Relaxed crystal structures

Fr2O (R-3m), relaxed in r2SCAN+rVV10:
{"group": "R-3m", "cell": {"a": 4.163, "c": 20.731}, "sites": [["Fr", "6c", 0, 0, 0.2561], ["O", "3a", 0, 0, 0]]}

Rb2O (P-3m1), relaxed in r2SCAN+rVV10:
{"group": "P-3m1", "cell": {"a": 4.196, "c": 5.522}, "sites": [["Rb", "2d", "1/3", "2/3", 0.2305], ["O", "1a", 0, 0, 0]]}

Fr2O (Fm-3m), relaxed in r2SCAN+rVV10:
{"group": "Fm-3m", "cell": {"a": 7.356}, "sites": [["Fr", "8c", 0.25, 0.25, 0.25], ["O", "4a", 0, 0, 0]]}

Cs2O (I4/m), relaxed in r2SCAN+rVV10:
{"group": "I4/m", "cell": {"a": 14.536, "c": 4.246}, "sites": [["Cs", "8h", 0.1499, 0.1958, 0], ["Cs", "8h", 0.5465, 0.1622, 0], ["O", "8h", 0.3403, 0.1728, 0]]}

Cs2O (Fd-3m), relaxed in r2SCAN+rVV10:
{"group": "Fd-3m", "origin": 2, "cell": {"a": 11.544}, "sites": [["Cs", "32e", 0.2561, 0.2561, 0.2561], ["O", "16d", 0.5, 0.5, 0.5]]}

Cs2O (Pnma), relaxed in r2SCAN+rVV10:
{"group": "Pbnm", "cell": {"a": 6.76, "b": 13.823, "c": 4.146}, "sites": [["Cs", "4c", 0.7303, 0.1902, 0.25], ["Cs", "4c", 0.2152, 0.0543, 0.25], ["O", "4c", 0.0094, 0.8686, 0.25]]}

Fr2O (Fd-3m), relaxed in r2SCAN+rVV10:
{"group": "Fd-3m", "origin": 2, "cell": {"a": 11.819}, "sites": [["Fr", "32e", 0.2556, 0.2556, 0.2556], ["O", "16d", 0.5, 0.5, 0.5]]}

Rb2O (P42/mnm), relaxed in r2SCAN+rVV10:
{"group": "P4_2/mnm", "cell": {"a": 6.339, "c": 4.393}, "sites": [["Rb", "4f", 0.3111, 0.3111, 0], ["O", "2a", 0, 0, 0]]}

Fr2O (P-3m1), relaxed in r2SCAN+rVV10:
{"group": "P-3m1", "cell": {"a": 4.15, "c": 7.007}, "sites": [["Fr", "2d", "1/3", "2/3", 0.2294], ["O", "1a", 0, 0, 0]]}

Fr2O (Pnma), relaxed in r2SCAN+rVV10:
{"group": "Pbnm", "cell": {"a": 7.592, "b": 12.765, "c": 4.13}, "sites": [["Fr", "4c", 0.6312, 0.1294, 0.25], ["Fr", "4c", 0.1172, 0.1208, 0.25], ["O", "4c", 0.1232, 0.8089, 0.25]]}
